Relaxed point defects in Li3Se2Ca2As2Al (P2/m)

Each is one defect in a periodic cell, named by the atoms that it adds and removes. Nearby atoms may have rearranged, and its site needn't be the most stable one. Unless it was free, the lattice is the bulk crystal's, which may come from another functional.

One Se vacancy (Al8As16Ca16Li24Se15), relaxed in r2SCAN+rVV10:
79
Lattice="7.2833 -8.2848 0.0155 7.2833 8.2848 0.0155 14.5479 0 13.8547" pbc="T T T"
Li 1.198 0 0.847
Li 8.481 -4.144 0.865
Li 12.136 -2.08 0.89
Li 4.907 -1.964 0.907
Li 8.395 0 0.886
Li 4.907 1.964 0.907
Li 12.136 2.08 0.89
Li 8.481 4.144 0.865
Se 6.068 -4.117 1.741
Se 9.695 -2.064 1.747
Se 9.695 2.064 1.747
Se 6.068 4.117 1.741
Se 9.721 -6.221 1.751
Se 13.353 0 1.753
Se 9.721 6.221 1.751
Ca 10.908 -4.143 3.442
Ca 10.903 0 3.446
Ca 10.908 4.143 3.442
Ca 7.298 -2.071 3.478
Ca 14.574 -2.076 3.475
Ca 18.156 0 3.502
Ca 7.298 2.071 3.478
Ca 14.574 2.076 3.475
As 12.169 -6.216 5.217
As 12.167 -2.071 5.225
As 12.167 2.071 5.225
As 12.169 6.216 5.217
As 15.704 -4.145 5.325
As 8.425 0 5.308
As 15.703 0 5.326
As 15.704 4.145 5.325
Al 13.34 -4.14 6.067
Li 9.72 -2.07 6.054
Li 16.999 -2.075 6.067
Al 13.337 0 6.068
Al 20.627 0 6.073
Li 9.72 2.07 6.054
Li 16.999 2.075 6.067
Al 13.34 4.14 6.067
Al 15.774 -4.144 7.814
Li 12.115 -2.072 7.815
Li 19.399 -2.07 7.826
Al 8.493 0 7.8
Al 15.774 0 7.816
Li 12.115 2.072 7.815
Li 19.399 2.07 7.826
Al 15.774 4.144 7.814
As 13.41 -4.144 8.554
As 13.409 0 8.555
As 20.694 0 8.564
As 13.41 4.144 8.554
As 16.949 -6.212 8.654
As 16.948 -2.071 8.65
As 16.948 2.071 8.65
As 16.949 6.212 8.654
Ca 18.208 -4.138 10.436
Ca 14.542 -2.072 10.403
Ca 21.823 -2.069 10.416
Ca 18.212 0 10.43
Ca 25.488 0 10.45
Ca 14.542 2.072 10.403
Ca 21.823 2.069 10.416
Ca 18.208 4.138 10.436
Se 19.407 -6.211 12.137
Se 23.047 -4.144 12.146
Se 19.415 -2.062 12.145
Se 15.765 0 12.128
Se 19.415 2.062 12.145
Se 23.047 4.144 12.146
Se 19.407 6.211 12.137
Se 23.038 0 12.151
Li 20.631 -4.131 13.025
Li 16.988 -2.072 13
Li 24.256 -2.065 13.014
Li 20.641 0 12.99
Li 27.92 0 13.033
Li 16.988 2.072 13
Li 24.256 2.065 13.014
Li 20.631 4.131 13.025
